Relaxed crystal structures

LiTaN2 (P63/mmc), no spin, relaxed in r2SCAN:
{"group": "P6_3/mmc", "cell": {"a": 3.006, "c": 10.563}, "sites": [["Li", "2a", 0, 0, 0], ["Ta", "2d", "2/3", "1/3", 0.25], ["N", "4f", "1/3", "2/3", 0.1346]]}

LiTaN2 (Fd-3m), relaxed in r2SCAN:
{"group": "Fd-3m", "origin": 2, "cell": {"a": 8.721}, "sites": [["Li", "16c", 0, 0, 0], ["Ta", "16d", 0.5, 0.5, 0.5], ["N", "32e", 0.2603, 0.2603, 0.2603]]}

LiTaN2 (R-3m), no spin, relaxed in r2SCAN:
{"group": "R-3m", "cell": {"a": 3.083, "c": 15.174}, "sites": [["Li", "3a", 0, 0, 0], ["Ta", "3b", 0, 0, 0.5], ["N", "6c", 0, 0, 0.2392]]}
